Relaxed crystal structures

La5Ir2O12 (C2/m), relaxed in r2SCAN:
{"group": "C2/m", "cell": {"a": 12.89, "b": 6.2, "c": 7.67, "beta": 107.08}, "sites": [["La", "2a", 0, 0, 0], ["La", "4i", 0.3055, 0, 0.6646], ["La", "4i", 0.3069, 0, 0.1424], ["Ir", "4h", 0, 0.2464, 0.5], ["O", "4i", -0.0002, 0, 0.3353], ["O", "4i", 0.4989, 0, 0.6676], ["O", "8j", 0.1537, 0.2476, 0.0776], ["O", "8j", 0.159, 0.2627, 0.5792]]}

Ca2Ir2O7 (Fd-3m), relaxed in r2SCAN:
{"group": "Fd-3m", "origin": 2, "cell": {"a": 10.189}, "sites": [["Ca", "16c", 0, 0, 0], ["Ir", "16d", 0.5, 0.5, 0.5], ["O", "8a", 0.125, 0.125, 0.125], ["O", "48f", 0.4279, 0.125, 0.125]]}

Ca2Ir2O7 (Imma), relaxed in r2SCAN:
{"group": "Imma", "cell": {"a": 7.203, "b": 10.042, "c": 7.351}, "sites": [["Ca", "4a", 0, 0, 0], ["Ca", "4d", 0.25, 0.25, 0.75], ["Ir", "4c", 0.25, 0.25, 0.25], ["Ir", "4b", 0, 0, 0.5], ["O", "4e", 0, 0.25, 0.1485], ["O", "8h", 0, 0.4032, 0.7267], ["O", "16j", 0.2108, 0.384, 0.4365]]}

Sr2CeIrO6 (P21/c), relaxed in r2SCAN:
{"group": "P2_1/c", "cell": {"a": 5.841, "b": 5.877, "c": 10.042, "beta": 124.99}, "sites": [["Sr", "4e", 0.2628, 0.0368, 0.7516], ["Ce", "2a", 0, 0, 0], ["Ir", "2d", 0.5, 0, 0.5], ["O", "4e", 0.1887, 0.0178, 0.266], ["O", "4e", 0.2668, 0.7066, 0.0411], ["O", "4e", 0.3438, 0.2293, 0.0418]]}

Sr2CeIrO6 (P21/c), relaxed in r2SCANh:
{"group": "P2_1/c", "cell": {"a": 5.828, "b": 5.858, "c": 10.017, "beta": 125.06}, "sites": [["Sr", "4e", 0.2628, 0.0356, 0.7516], ["Ce", "2a", 0, 0, 0], ["Ir", "2d", 0.5, 0, 0.5], ["O", "4e", 0.1882, 0.0181, 0.2656], ["O", "4e", 0.2668, 0.709, 0.0413], ["O", "4e", 0.3427, 0.2305, 0.0419]]}

LaIrO4 (P21/c), relaxed in r2SCAN:
{"group": "P2_1/c", "cell": {"a": 7.6, "b": 5.599, "c": 7.652, "beta": 101.92}, "sites": [["La", "4e", 0.1662, 0.226, 0.4069], ["Ir", "4e", 0.335, 0.7299, 0.2046], ["O", "4e", 0.117, 0.5264, 0.1749], ["O", "4e", 0.1762, 0.5054, 0.6347], ["O", "4e", 0.3331, 0.6555, 0.9524], ["O", "4e", 0.4511, 0.0751, 0.7875]]}

LaIrO4 (P21/c), relaxed in r2SCAN:
{"group": "P2_1/c", "cell": {"a": 6.846, "b": 11.051, "c": 5.004, "beta": 113.77}, "sites": [["La", "4e", 0.274, 0.8921, 0.694], ["Ir", "4e", 0.0776, 0.1328, 0.9746], ["O", "4e", 0.0305, 0.0203, 0.261], ["O", "4e", 0.1138, 0.2929, 0.1441], ["O", "4e", 0.3569, 0.0725, 0.1031], ["O", "4e", 0.7678, 0.1749, 0.816]]}
